Relaxed surfaces of Si8P2Zn2Hg (P-3m1)

Miller indices refer to the conventional cell with roughly a = 3.9 Å, c = 21.1 Å. A slab's termination, or an adsorbate's site, needn't be the most stable one. Unless it was free, the lattice is the bulk crystal's, which may come from another functional.

A (0001) slab (1 Hg, 2 P, 8 Si and 2 Zn atoms), relaxed in r2SCAN+rVV10 with the first 6 atoms held:
13
Lattice="3.8983 0 0 -1.9492 3.3761 0 0 0 32.186" pbc="T T F"
Si 1.949 1.125 12.768
Si 0 0 13.532
Si 0 0 15.887
Si 0 2.251 16.651
Si 0 2.251 19.006
Si 1.949 1.125 19.78
Zn 0 0 7.175
P 0 2.251 7.361
Si 0 2.251 9.637
Si 1.949 1.125 10.415
P 1.949 1.125 22.051
Zn 0 0 22.341
Hg 0 0 25.12

A (11-21) slab (9 Hg, 18 P, 72 Si and 18 Zn atoms), relaxed in r2SCAN+rVV10:
117
Lattice="6.7521 0 0 3.3761 20.9038 0 0 0 31.3865" pbc="T T F"
Si 1.953 4.171 7.328
P 4.215 7.033 7.269
Si 0.23 0.334 7.561
P 2.517 13.841 7.633
Si 4.079 4.932 7.924
Si 1.861 1.899 7.953
Zn 6.236 7.232 8.178
Si 4.556 16.901 8.164
Zn 7.267 13.417 8.503
Si 2.58 15.809 8.65
Si 4.424 19.234 8.798
Si 6.657 19.697 9.132
Si 3.565 1.047 9.229
Si 5.826 1.667 9.206
Hg 7.355 10.512 9.237
Si 5.694 4.021 9.399
Si 1.17 4.89 9.475
Zn 3.466 7.429 9.487
P 1.161 7.18 9.647
Zn 3.284 13.13 9.743
P 5.551 13.541 9.923
Hg 3.871 10.231 10.027
Si 5.485 15.818 10.142
Si 7.811 16.378 10.351
Si 7.943 18.671 10.734
Si 3.394 19.493 10.889
Si 6.786 0.892 11.183
Si 2.278 1.633 11.168
Si 2.247 3.967 11.384
Si 4.514 4.669 11.411
P 4.501 6.942 11.514
Zn 6.77 7.307 11.657
Zn 6.694 12.931 11.836
P 2.239 13.087 11.822
Si 8.975 15.345 12.172
Si 4.471 16.149 12.267
Hg 6.45 10.02 12.362
Si 4.52 18.465 12.646
Si 6.762 19.235 12.704
Si 3.404 0.671 12.992
Si 5.626 1.467 13.124
Si 5.635 3.803 13.329
Si 1.139 4.554 13.395
Hg 2.991 9.838 13.362
P 1.139 6.816 13.593
Zn 3.421 7.105 13.562
Zn 3.33 12.549 13.795
P 5.6 12.883 13.854
Si 5.599 15.148 14.108
Si 7.863 15.881 14.218
Si 7.897 18.23 14.5
Si 3.372 19.03 14.623
Si 6.763 0.469 14.915
Si 2.249 1.24 14.967
Si 2.267 3.583 15.249
Si 4.505 4.39 15.331
P 4.501 6.654 15.552
Zn 6.78 6.892 15.599
Hg 6.752 9.634 15.693
Zn 6.724 12.376 15.787
P 2.251 12.614 15.835
Si 9 14.878 16.056
Si 4.485 15.685 16.138
Si 4.503 18.028 16.42
Si 6.741 18.799 16.471
Si 3.38 0.238 16.764
Si 5.607 1.038 16.886
Si 5.642 3.387 17.169
Si 1.153 4.12 17.279
P 1.153 6.385 17.532
Zn 3.422 6.719 17.591
Zn 3.331 12.163 17.824
P 5.613 12.452 17.793
Hg 3.761 9.43 18.024
Si 5.613 14.714 17.991
Si 7.869 15.465 18.057
Si 7.878 17.801 18.263
Si 3.348 18.597 18.395
Si 6.742 0.033 18.682
Si 2.232 0.803 18.741
Hg 7.054 9.248 19.024
Si 2.281 3.119 19.119
Si 4.529 3.923 19.214
P 4.513 6.181 19.565
Zn 6.811 6.337 19.55
Zn 6.735 11.961 19.73
P 2.251 12.326 19.873
Si 8.99 14.599 19.975
Si 4.505 15.301 20.003
Si 4.474 17.635 20.218
Si 6.718 18.376 20.203
Si 6.735 20.679 20.497
Si 5.562 0.597 20.652
Si 5.693 2.891 21.036
Si 1.267 3.45 21.245
Hg 2.881 9.037 21.359
P 1.201 5.727 21.464
Zn 3.469 6.138 21.643
P 5.591 12.088 21.739
Zn 3.286 11.839 21.899
Si 5.583 14.378 21.912
Si 7.811 15.247 21.988
Hg 6.149 8.756 22.15
Si 7.679 17.601 22.181
Si 3.187 18.221 22.158
Si 3.471 20.475 22.255
Si 2.328 0.034 22.588
Si 4.172 3.459 22.737
Zn 6.238 5.851 22.884
Si 2.196 2.367 23.223
Zn 7.268 12.036 23.208
Si 4.891 17.369 23.433
Si 2.673 14.336 23.462
P 4.235 5.427 23.754
Si 6.522 18.934 23.826
P 2.537 12.235 24.118
Si 4.799 15.097 24.058

A (11-21) slab (9 Hg, 18 P, 72 Si and 18 Zn atoms), relaxed in r2SCAN+rVV10:
117
Lattice="6.7521 0 0 3.3761 20.9038 0 0 0 31.3865" pbc="T T F"
P 4.231 7.036 7.243
Si 1.955 4.171 7.315
Si 0.222 0.339 7.54
P 2.515 13.818 7.644
Si 1.856 1.902 7.943
Si 4.084 4.938 7.914
Zn 6.246 7.24 8.162
Si 4.561 16.878 8.162
Zn 7.264 13.391 8.514
Si 2.581 15.788 8.654
Si 4.397 19.223 8.779
Si 3.565 1.067 9.224
Si 5.831 1.671 9.199
Hg 7.275 10.483 9.191
Si 6.583 19.731 9.266
Si 5.689 4.026 9.393
Si 1.17 4.881 9.462
Zn 3.476 7.42 9.459
P 1.17 7.168 9.633
Zn 3.285 13.103 9.755
Hg 3.815 10.227 9.944
P 5.55 13.536 9.934
Si 5.487 15.809 10.151
Si 7.814 16.362 10.356
Si 7.953 18.653 10.753
Si 3.399 19.495 10.886
Si 6.786 0.895 11.178
Si 2.278 1.635 11.172
Si 2.251 3.971 11.376
Si 4.519 4.671 11.404
P 4.506 6.943 11.495
Zn 6.776 7.301 11.64
Zn 6.692 12.922 11.848
P 2.238 13.082 11.834
Si 8.976 15.338 12.181
Si 4.471 16.143 12.274
Hg 6.502 10.019 12.354
Si 4.518 18.46 12.646
Si 6.76 19.229 12.716
Si 3.406 0.667 12.993
Si 5.628 1.469 13.12
Si 5.637 3.805 13.324
Hg 3.072 9.843 13.282
Si 1.141 4.556 13.388
Zn 3.426 7.105 13.545
P 1.144 6.818 13.581
Zn 3.328 12.543 13.809
P 5.597 12.881 13.865
Si 5.599 15.144 14.116
Si 7.862 15.876 14.226
Si 7.898 18.224 14.512
Si 3.371 19.028 14.624
Si 6.764 0.468 14.909
Si 2.25 1.242 14.965
Si 2.268 3.586 15.242
Si 4.507 4.394 15.324
P 4.504 6.658 15.539
Zn 6.784 6.894 15.587
Hg 6.752 9.634 15.693
Zn 6.72 12.374 15.8
P 2.248 12.61 15.848
Si 8.998 14.874 16.063
Si 4.484 15.682 16.145
Si 4.503 18.026 16.422
Si 6.74 18.8 16.478
Si 3.381 0.24 16.763
Si 5.607 1.044 16.874
Si 5.642 3.392 17.161
Si 1.153 4.124 17.27
P 1.155 6.387 17.521
Zn 3.424 6.725 17.577
Zn 3.326 12.163 17.841
P 5.609 12.45 17.806
Si 5.611 14.712 17.999
Hg 3.681 9.425 18.104
Si 7.867 15.463 18.062
Si 7.876 17.799 18.266
Si 3.346 18.601 18.394
Si 6.744 0.039 18.671
Si 2.234 0.808 18.74
Hg 7.002 9.249 19.032
Si 2.281 3.125 19.112
Si 4.529 3.93 19.205
Zn 6.812 6.346 19.539
P 4.514 6.186 19.553
Zn 6.728 11.968 19.747
P 2.246 12.325 19.892
Si 8.986 14.597 19.982
Si 4.501 15.297 20.011
Si 4.474 17.633 20.214
Si 6.719 18.373 20.209
Si 6.729 20.677 20.501
Si 5.551 0.615 20.633
Si 5.691 2.906 21.031
Si 1.265 3.459 21.236
Hg 2.938 9.041 21.443
P 1.202 5.732 21.453
Zn 3.467 6.165 21.631
P 5.582 12.1 21.754
Zn 3.276 11.848 21.927
Si 5.582 14.387 21.925
Si 7.815 15.242 21.994
Si 3.545 20.441 22.12
Hg 6.229 8.785 22.196
Si 7.674 17.597 22.187
Si 3.187 18.201 22.162
Si 2.355 0.045 22.608
Si 4.171 3.48 22.732
Zn 6.24 5.877 22.873
Si 2.191 2.39 23.225
Zn 7.258 12.028 23.225
Si 4.896 17.366 23.444
Si 2.668 14.33 23.472
P 4.237 5.45 23.742
Si 6.53 18.929 23.846
P 2.521 12.232 24.144
Si 4.797 15.097 24.071

A (0001) slab (2 Hg, 4 P, 16 Si and 4 Zn atoms), relaxed in r2SCAN+rVV10:
26
Lattice="3.8983 0 0 0 6.7521 0 0 0 34.9527" pbc="T T F"
Hg 0 6.659 7.071
Zn 1.949 3.373 9.925
Zn 0 6.742 9.852
P 0 2.244 10.117
P 1.949 5.622 10.145
Si 0 2.246 12.395
Si 1.949 5.625 12.413
Si 1.949 1.126 13.179
Si 0 4.496 13.182
Si 1.949 1.127 15.533
Si 0 4.498 15.537
Si 0 0 16.295
Si 1.949 3.375 16.303
Si 0 0.001 18.65
Si 1.949 3.376 18.658
Si 0 2.249 19.42
Si 1.949 5.63 19.416
Si 0 2.25 21.774
Si 1.949 5.632 21.77
Si 0 4.503 22.539
Si 1.949 1.13 22.558
P 1.949 1.132 24.835
P 0 4.507 24.808
Zn 0 0.003 25.028
Zn 1.949 3.386 25.101
Hg 1.949 3.469 27.882

A (02-21) slab (7 Hg, 14 P, 56 Si and 14 Zn atoms), relaxed in r2SCAN+rVV10 with the first 33 atoms held:
91
Lattice="3.8983 0 0 -1.9492 41.7621 0 0 0 26.2193" pbc="T T F"
Zn 0 34.42 11.204
Si 1.949 19.264 11.304
Si 0 4.646 11.36
Hg 0 31.663 11.427
Si 1.949 16.917 11.494
Si 0 2.299 11.551
Zn 0 28.905 11.651
Si 1.949 37.072 12.118
P 1.949 7.772 12.236
Si 0 22.464 12.173
P 1.949 34.809 12.301
Si 1.949 5.509 12.419
Si 0 20.117 12.364
Zn 0 13.676 12.886
Si 1.949 25.664 13.043
Si 0 40.282 12.986
Hg 0 10.918 13.11
Si 1.949 23.317 13.233
Si 0 37.935 13.177
Zn 0 8.16 13.333
Si 1.949 16.327 13.8
Si 0 1.72 13.856
P 0 28.789 13.918
P 1.949 14.064 13.984
Si 1.949 41.134 14.046
Si 0 26.527 14.102
Zn 1.949 34.693 14.569
Si 1.949 4.919 14.725
Si 0 19.537 14.669
Hg 1.949 31.936 14.792
Si 1.949 2.572 14.916
Si 0 17.19 14.859
Zn 1.949 29.178 15.016
P 0 26.376 7.542
Si 1.949 41.598 7.583
Si 0 19.208 7.726
Si 1.949 15.639 7.944
Si 1.949 1.11 8.017
Si 0 16.916 8.117
Zn 1.949 27.435 8.148
P 0 6.906 8.51
Si 1.949 3.354 8.584
Zn 1.949 33.441 8.68
P 0 34.56 8.849
Si 0 36.811 8.932
Si 0 4.735 9.035
Si 1.949 19.762 8.959
Hg 1.949 30.868 9.034
Si 1.949 22.04 9.331
Zn 1.949 13.749 9.398
Si 0 25.544 9.612
Si 1.949 40.216 9.576
Si 1.949 37.786 9.781
Zn 1.949 7.366 9.856
Si 0 23.181 9.873
Hg 1.949 10.597 10.258
Si 0 16.021 10.441
P 1.949 28.551 10.433
Si 1.949 1.541 10.488
P 0 13.724 10.584
Si 0 40.921 10.72
Si 1.949 26.269 10.782
Si 0 37.33 15.437
Si 1.949 22.678 15.499
P 0 8.112 15.635
Si 1.949 20.295 15.732
Si 0 5.815 15.778
P 0 35.048 15.786
Hg 1.949 11.239 15.961
Si 1.949 40.417 16.347
Zn 1.949 14.47 16.364
Si 0 25.813 16.438
Si 0 23.382 16.644
Si 1.949 38.054 16.608
Zn 1.949 8.087 16.821
Si 0 41.558 16.888
Si 0 17.102 17.184
Hg 0 32.731 17.185
Si 1.949 2.075 17.261
Si 1.949 26.787 17.287
P 1.949 29.039 17.37
Zn 0 30.158 17.539
Si 1.949 18.482 17.635
P 0 14.931 17.709
Si 0 4.92 18.102
Zn 0 36.163 18.071
Si 1.949 20.726 18.203
Si 1.949 6.197 18.275
Si 0 2.628 18.493
Si 0 22 18.636
P 1.949 37.222 18.678

A (02-21) slab (7 Hg, 14 P, 56 Si and 14 Zn atoms), relaxed in r2SCAN+rVV10 with the first 33 atoms held:
91
Lattice="3.8983 0 0 -1.9492 41.7621 0 0 0 26.2193" pbc="T T F"
Zn 0 34.42 11.204
Si 1.949 19.264 11.304
Si 0 4.646 11.36
Hg 0 31.663 11.427
Si 1.949 16.917 11.494
Si 0 2.299 11.551
Zn 0 28.905 11.651
Si 1.949 37.072 12.118
P 1.949 7.772 12.236
Si 0 22.464 12.173
P 1.949 34.809 12.301
Si 1.949 5.509 12.419
Si 0 20.117 12.364
Zn 0 13.676 12.886
Si 1.949 25.664 13.043
Si 0 40.282 12.986
Hg 0 10.918 13.11
Si 1.949 23.317 13.233
Si 0 37.935 13.177
Zn 0 8.16 13.333
Si 1.949 16.327 13.8
Si 0 1.72 13.856
P 0 28.789 13.918
P 1.949 14.064 13.984
Si 1.949 41.134 14.046
Si 0 26.527 14.102
Zn 1.949 34.693 14.569
Si 1.949 4.919 14.725
Si 0 19.537 14.669
Hg 1.949 31.936 14.792
Si 1.949 2.572 14.916
Si 0 17.19 14.859
Zn 1.949 29.178 15.016
P 0 26.38 7.539
Si 1.949 41.604 7.599
Si 0 19.155 7.815
Si 1.949 15.589 7.89
Si 1.949 1.118 8.016
Si 0 16.857 8.119
Zn 1.949 27.442 8.151
P 0 6.907 8.547
Si 1.949 3.358 8.594
Zn 1.949 33.445 8.675
P 0 34.561 8.848
Si 0 36.815 8.902
Si 0 4.728 9.03
Si 1.949 19.794 8.973
Hg 1.949 30.873 9.027
Si 1.949 22.086 9.286
Zn 1.949 13.738 9.391
Si 0 25.55 9.609
Si 1.949 40.205 9.58
Zn 1.949 7.352 9.844
Si 1.949 37.777 9.78
Si 0 23.191 9.873
Hg 1.949 10.608 10.278
Si 0 16.018 10.448
P 1.949 28.554 10.433
Si 1.949 1.535 10.49
P 0 13.728 10.583
Si 0 40.915 10.721
Si 1.949 26.274 10.783
Si 0 37.325 15.437
Si 1.949 22.683 15.498
P 0 8.108 15.637
Si 1.949 20.301 15.729
Si 0 5.818 15.771
P 0 35.044 15.786
Hg 1.949 11.229 15.941
Si 1.949 40.408 16.346
Zn 1.949 14.484 16.375
Si 0 25.822 16.439
Si 0 23.393 16.639
Si 1.949 38.049 16.61
Zn 1.949 8.098 16.828
Si 0 41.512 16.933
Si 1.949 2.042 17.246
Si 0 17.109 17.19
Hg 0 32.725 17.193
Si 1.949 26.783 17.317
P 1.949 29.037 17.371
Zn 0 30.153 17.544
Si 1.949 18.478 17.625
P 0 14.93 17.672
Si 0 4.979 18.101
Zn 0 36.156 18.068
Si 1.949 20.719 18.203
Si 1.949 6.247 18.33
Si 0 2.681 18.404
Si 0 21.994 18.621
P 1.949 37.219 18.68

A (11-22) slab (9 Hg, 18 P, 72 Si and 18 Zn atoms), relaxed in r2SCAN+rVV10:
117
Lattice="6.7521 0 0 0 21.1747 0 0 0 32.2797" pbc="T T F"
P 2.523 13.161 6.919
Si 4.759 15.938 7.592
Zn 0.503 12.839 7.762
Si 2.676 15.039 8.056
Si 6.598 0.386 8.461
Si 4.73 18 8.64
Si 2.054 3.337 8.936
Si 6.555 19.292 8.879
Zn 3.306 12.312 9.006
P 4.266 6.223 9.053
P 5.598 12.634 9.218
Si 1.86 1.077 9.37
Hg 3.392 9.499 9.433
Si 4.13 4.083 9.637
Si 5.596 14.896 9.576
Si 1.12 15.639 9.73
Zn 6.255 6.437 10.026
Si 1.163 17.949 10.168
Si 3.353 18.759 10.312
Si 5.672 0.658 10.641
Si 3.42 21.077 10.619
Si 5.642 2.994 11.062
Si 1.157 3.761 11.107
Hg 6.416 9.206 11.061
Zn 0.006 12.009 11.103
P 2.273 12.354 11.089
Zn 3.46 6.306 11.279
P 1.168 6.031 11.448
Si 2.263 14.576 11.536
Si 4.514 15.346 11.644
Si 4.52 17.666 12.058
Si 0.004 18.446 12.18
Si 0.002 20.794 12.478
Si 2.248 0.384 12.631
Hg 3.263 8.881 12.701
Si 2.24 2.725 12.957
Zn 3.356 11.662 13.002
Si 4.491 3.483 13.085
P 5.618 12.032 13.084
P 4.483 5.755 13.297
Zn 0.009 6.038 13.431
Si 5.625 14.273 13.445
Si 1.121 15.041 13.573
Si 1.136 17.373 13.964
Si 3.376 18.144 14.078
Si 3.387 20.486 14.414
Si 5.628 0.089 14.511
Hg 6.426 8.657 14.484
Si 5.63 2.426 14.892
Si 1.127 3.192 15
Zn 6.747 11.407 14.965
P 2.255 11.713 15.027
P 1.13 5.444 15.325
Zn 3.396 5.767 15.327
Si 2.257 13.963 15.358
Si 4.498 14.743 15.481
Si 4.509 17.076 15.856
Si 6.75 17.849 15.981
Hg 3.376 8.434 16.14
Si 0.002 20.194 16.299
Si 2.243 20.967 16.424
Si 2.254 2.125 16.799
Si 4.496 2.906 16.922
Zn 3.356 11.101 16.953
P 5.622 11.425 16.955
P 4.497 5.155 17.253
Zn 0.005 5.461 17.314
Si 5.625 13.677 17.28
Si 1.122 14.442 17.388
Hg 0.326 8.211 17.796
Si 1.124 16.779 17.769
Si 3.365 17.557 17.866
Si 3.376 19.899 18.202
Si 5.616 20.67 18.316
Si 5.631 1.828 18.707
Si 1.127 2.595 18.835
Zn 6.743 10.831 18.848
P 2.269 11.113 18.983
P 1.134 4.837 19.196
Si 2.261 13.385 19.195
Zn 3.396 5.207 19.277
Si 4.512 14.144 19.323
Hg 3.489 7.987 19.579
Si 4.504 16.484 19.648
Si 6.75 17.249 19.802
Si 6.748 19.597 20.1
Si 2.232 20.377 20.222
Si 2.238 1.522 20.636
Si 4.489 2.293 20.744
P 5.584 10.838 20.832
Zn 3.292 10.563 21
P 4.479 4.515 21.191
Zn 6.746 4.859 21.176
Hg 0.336 7.663 21.219
Si 5.595 13.108 21.173
Si 1.11 13.874 21.218
Si 1.08 16.21 21.639
Si 3.332 16.967 21.661
Si 3.399 19.284 21.968
Si 5.589 20.094 22.112
Zn 0.497 10.432 22.254
Si 5.632 1.229 22.55
Si 2.622 12.785 22.643
Si 1.156 1.973 22.704
Hg 3.361 7.37 22.847
Si 4.893 15.791 22.91
P 1.154 4.234 23.062
P 2.486 10.646 23.227
Zn 3.446 4.556 23.274
Si 4.698 13.531 23.344
Si 0.197 18.751 23.401
Si 2.022 20.044 23.64
Si 0.154 16.482 23.819
Si 4.076 1.83 24.224
Zn 6.249 4.029 24.518
Si 1.994 0.931 24.688
P 4.229 3.708 25.361

A (21-31) slab (9 Hg, 18 P, 72 Si and 18 Zn atoms), relaxed in r2SCAN+rVV10 with the first 45 atoms held:
117
Lattice="10.314 0 0 3.6836 20.8518 0 0 0 25.5534" pbc="T T F"
Si 10.314 4.697 10.752
P 8.104 13.108 10.842
Si 5.894 19.286 10.794
Si 2.21 0.785 10.938
P 10.314 6.963 10.891
Si 8.104 15.374 10.98
Zn 2.21 7.235 11.334
Si 4.42 1.522 11.41
Hg 2.21 9.996 11.503
Si 10.314 16.121 11.452
Si 4.42 3.872 11.554
Si 10.314 18.471 11.596
Zn 12.524 12.758 11.672
Si 6.63 4.619 12.026
P 4.42 13.03 12.115
Si 12.524 19.208 12.068
Si 8.841 0.707 12.212
P 6.63 6.885 12.165
Si 4.42 15.296 12.254
Zn 8.841 7.157 12.607
Si 0.737 1.444 12.683
Si 6.63 16.043 12.726
Si 0.737 3.794 12.827
Hg 8.841 9.918 12.777
Zn 8.841 12.68 12.946
Si 6.63 18.393 12.87
Si 2.947 4.541 13.299
Si 8.841 19.13 13.341
P 2.947 6.807 13.438
P 11.051 12.952 13.389
Si 5.157 0.629 13.486
Si 11.051 15.218 13.528
Zn 5.157 7.079 13.881
Si 7.367 1.366 13.957
Si 2.947 15.965 14
Si 7.367 3.716 14.101
Hg 5.157 9.84 14.05
Si 13.261 18.315 14.144
Zn 5.157 12.602 14.22
Si 9.577 4.463 14.573
Si 5.157 19.052 14.615
P 9.577 6.729 14.712
P 7.367 12.874 14.662
Si 1.473 0.551 14.759
Si 7.367 15.14 14.801
P 10.92 5.244 7.233
Si 4.859 3.998 7.541
Si 8.938 15.243 7.454
Si 3.1 0.147 7.577
Si 10.862 18.832 7.601
Zn 2.335 6.527 7.815
P 7.301 6.886 7.982
P 5.547 13.411 7.996
Si 10.613 16.584 8.143
Si 4.657 1.726 8.164
Si 9.621 0.921 8.468
Si 6.85 4.826 8.484
Zn 3.419 12.898 8.529
Zn 9.523 6.581 8.653
Hg 3.606 10.111 8.695
Si 12.75 19.568 8.717
Si 1.573 1.582 8.807
Si 5.4 15.447 8.751
Si 7.477 16.522 8.774
Si 1.44 4.021 8.963
Zn 9.443 13.453 8.957
Si 7.367 18.948 9.008
Si 3.692 4.721 9.501
P 11.73 13.17 9.508
P 3.709 7.033 9.558
Hg 9.63 10.094 9.604
Si 9.62 19.387 9.557
Si 11.854 15.424 9.729
Si 6.01 0.838 9.791
Zn 6.032 7.221 9.924
Si 8.17 1.628 10.157
Si 3.711 16.181 10.193
Si 8.104 3.948 10.276
Zn 5.877 12.901 10.326
Si 3.721 18.513 10.344
Hg 6.34 10.023 10.5
Hg 11.342 9.814 15.054
Si 3.646 1.324 15.21
Zn 1.491 6.935 15.228
Si 9.577 15.889 15.278
Si 3.656 3.655 15.36
Si 9.511 18.208 15.396
Zn 11.649 12.615 15.629
Si 5.828 4.413 15.825
Si 11.671 18.999 15.762
Hg 8.051 9.743 15.949
Si 8.061 0.449 15.996
P 5.951 6.666 16.046
P 3.658 12.803 15.995
Si 3.676 15.115 16.053
Si 10.314 0.889 16.545
Zn 8.239 6.383 16.596
Si 5.928 15.816 16.59
Si 5.794 18.255 16.746
Si 4.931 0.269 16.836
Si 10.204 3.314 16.779
Si 1.967 4.39 16.803
Hg 3.761 9.726 16.859
Zn 8.158 13.255 16.9
Zn 3.948 6.938 17.025
Si 10.831 15.01 17.069
Si 8.06 18.916 17.086
Si 7.068 3.252 17.41
Si 13.024 18.111 17.39
P 1.82 6.426 17.558
P 10.381 12.95 17.572
Zn 5.032 13.31 17.739
Si 6.819 1.005 17.952
Si 12.822 15.838 18.012
Si 4.267 19.69 17.977
Si 8.743 4.594 18.099
P 6.761 14.593 18.32

A (11-23) slab (6 Hg, 12 P, 48 Si and 12 Zn atoms), relaxed in r2SCAN+rVV10 with the first 33 atoms held:
78
Lattice="6.7521 0 0 3.3761 21.6186 0 0 0 27.6553" pbc="T T F"
Si 2.251 14.101 11.518
Si 5.627 21.379 11.538
Si 4.501 14.846 11.727
Hg 3.376 8.437 11.951
Si 2.251 2.027 12.175
Si 4.501 2.773 12.384
Si 4.501 17.113 12.364
Si 6.752 17.849 12.571
Zn 3.376 11.1 12.7
P 5.627 11.388 12.78
P 4.501 4.959 12.999
Zn 6.752 5.246 13.079
Si 6.752 20.116 13.208
Si 5.627 13.573 13.394
Si 9.003 20.852 13.415
Si 7.877 14.319 13.604
Hg 6.752 7.91 13.828
Si 5.627 1.5 14.052
Si 7.877 16.586 14.241
Si 1.125 2.246 14.261
Si 3.376 17.322 14.447
Zn 6.752 10.573 14.576
P 2.251 10.861 14.657
P 1.125 4.431 14.875
Zn 3.376 4.719 14.956
Si 3.376 19.589 15.084
Si 2.251 13.046 15.271
Si 5.627 20.325 15.291
Si 4.501 13.792 15.48
Hg 3.376 7.382 15.704
Si 2.251 0.973 15.928
Si 4.501 1.718 16.137
Si 4.501 16.059 16.117
P 2.513 13.248 6.768
Zn 7.25 12.817 7.584
Si 4.771 15.882 7.796
Si 2.661 14.992 8.106
Zn 3.32 12.34 8.799
P 5.618 12.378 9.021
Si 4.752 17.827 9.036
Si 6.583 19.079 9.381
Si 6.579 21.383 9.35
Si 5.599 14.59 9.634
Si 7.862 15.35 9.842
Si 5.403 2.663 10.178
Si 5.229 0.363 10.293
Si 7.911 17.591 10.52
Hg 6.91 8.674 10.728
Si 3.335 18.381 10.75
P 7.555 5.532 10.805
Zn 6.784 11.471 10.802
P 2.29 11.93 10.83
Si 0.721 3.331 10.975
Si 3.401 20.632 11.356
Zn 2.845 5.653 11.677
Zn 3.907 10.163 15.977
Si 6.726 16.812 16.301
Si 6.029 12.487 16.682
P 4.467 3.88 16.81
Zn 6.72 4.353 16.85
P 5.949 10.283 16.851
Si 6.792 19.064 16.911
Hg 6.539 7.139 17.028
Si 8.968 19.861 17.14
Si 8.278 15.465 17.36
Si 8.1 13.162 17.474
Si 5.643 0.487 17.821
Si 1.156 1.238 18.023
Si 3.548 16.076 18.302
Si 3.555 18.383 18.279
P 1.14 3.451 18.624
Si 5.388 19.632 18.632
Hg 3.593 6.488 18.762
Zn 3.437 3.638 18.884
Si 4.085 0.892 19.542
Si 5.367 21.584 19.869
Zn 6.254 3.056 20.065
P 4.238 2.635 20.881

A (22-43) slab (11 Hg, 22 P, 88 Si and 22 Zn atoms), relaxed in r2SCAN+rVV10 with the first 53 atoms held:
143
Lattice="6.7521 0 0 3.3761 42.0341 0 0 0 24.9515" pbc="T T F"
Hg 6.752 9.763 10.546
Si 5.627 24.594 10.661
Si 7.877 25.361 10.768
Si 4.501 39.298 10.758
Zn 6.752 12.503 10.93
Si 6.752 40.055 10.864
P 2.251 12.798 10.972
P 7.877 27.609 11.084
Zn 3.376 27.905 11.126
Si 3.376 0.353 11.192
Si 5.627 1.109 11.298
Si 2.251 15.047 11.288
Si 4.501 15.813 11.396
Hg 3.376 30.644 11.511
Si 5.627 3.441 11.626
Si 1.125 4.208 11.734
Si 4.501 18.145 11.723
Si 6.752 18.902 11.829
Zn 3.376 33.384 11.896
P 5.627 33.68 11.937
P 1.125 6.456 12.049
Zn 3.376 6.752 12.091
Si 6.752 21.234 12.157
Si 2.251 21.991 12.263
Si 5.627 35.928 12.253
Si 7.877 36.695 12.361
Hg 3.376 9.492 12.476
Si 2.251 24.323 12.591
Si 4.501 25.09 12.699
Si 7.877 39.027 12.688
Si 3.376 39.783 12.794
Zn 3.376 12.232 12.861
P 5.627 12.527 12.902
P 4.501 27.338 13.014
Si 6.752 0.081 13.122
Zn 6.752 27.633 13.056
Si 2.251 0.838 13.228
Si 5.627 14.775 13.218
Si 7.877 15.542 13.326
Hg 6.752 30.373 13.441
Si 2.251 3.17 13.556
Si 4.501 3.937 13.664
Si 7.877 17.874 13.653
Si 3.376 18.631 13.76
Zn 6.752 33.113 13.826
P 9.003 33.409 13.867
P 4.501 6.185 13.98
Zn 6.752 6.481 14.021
Si 3.376 20.963 14.087
Si 5.627 21.72 14.194
Si 9.003 35.657 14.183
Si 4.501 36.424 14.291
Hg 6.752 9.221 14.406
P 2.505 13.52 6.747
Si 4.721 16.331 7.402
Si 5.341 3.821 7.598
Zn 7.224 13.22 7.575
P 5.922 34.426 7.735
Si 6.977 41.989 7.663
P 0.797 6.752 7.776
Si 2.634 15.428 7.844
Si 6.906 19.356 7.782
Si 5.232 1.514 8.111
Si 7.931 37.501 8.229
Si 0.696 4.598 8.262
Si 4.898 18.409 8.414
Hg 3.816 31.083 8.448
Zn 3.905 33.903 8.545
Si 8.757 24.996 8.565
Zn 2.826 7.018 8.666
Si 6.887 21.488 8.682
Si 5.957 36.401 8.723
Si 7.802 39.873 8.793
Zn 3.257 12.766 8.87
Si 2.013 22.72 8.942
P 4.188 27.895 8.857
P 5.565 13.005 9.034
Si 3.296 40.337 9.115
Hg 3.087 9.911 9.211
Si 0.155 0.562 9.349
Si 2.383 1.255 9.307
Si 4.09 25.722 9.281
Si 5.589 15.276 9.352
Si 7.843 16.066 9.488
Si 2.292 3.603 9.676
Zn 6.234 28.145 9.683
Si 4.526 4.424 9.761
Si 7.816 18.411 9.766
Zn 6.692 33.72 9.847
Si 3.312 19.154 9.92
Zn 6.826 6.967 10.027
P 8.97 34.107 10.001
P 4.519 6.683 10.089
Hg 6.852 30.901 10.054
Si 8.876 36.382 10.215
Si 3.394 21.458 10.273
Si 5.571 22.275 10.377
Si 4.437 36.981 10.421
Si 5.691 24.036 14.53
Si 4.558 38.743 14.574
Si 8.005 24.636 14.737
Si 6.734 39.56 14.679
Zn 6.678 12.017 14.924
P 2.233 12.301 14.862
Hg 3.277 30.117 14.898
P 7.91 26.911 14.951
Si 6.816 41.864 15.032
Zn 3.436 27.297 15.104
Si 5.688 0.572 15.186
Si 2.227 14.56 15.19
Si 4.46 15.38 15.276
Zn 3.894 32.872 15.268
Si 5.661 2.918 15.464
Si 1.163 3.707 15.6
Si 4.369 17.729 15.644
Si 6.597 18.422 15.603
Hg 3.665 9.072 15.741
Si 6.038 35.296 15.67
Si 6.832 20.681 15.836
P 1.187 5.978 15.918
Si 8.115 38.298 16.01
Zn 3.495 6.217 16.081
P 5.94 33.123 16.094
Si 2.326 21.144 16.158
Si 4.171 24.616 16.228
Zn 3.926 11.966 16.285
Si 3.241 39.529 16.27
Zn 6.223 27.115 16.407
Si 8.124 36.021 16.387
Si 1.854 0.575 16.538
Hg 6.312 29.934 16.503
Si 6.056 14.385 16.689
Si 2.197 23.516 16.722
Si 1.52 17.469 16.841
Si 4.118 3.555 17.107
P 5.955 12.232 17.176
P 4.206 26.591 17.216
Si 9.974 41.662 17.169
Si 3.151 19.028 17.288
Zn 6.28 5.764 17.376
Si 1.411 15.162 17.353
Si 2.031 2.652 17.55
P 4.247 5.463 18.204
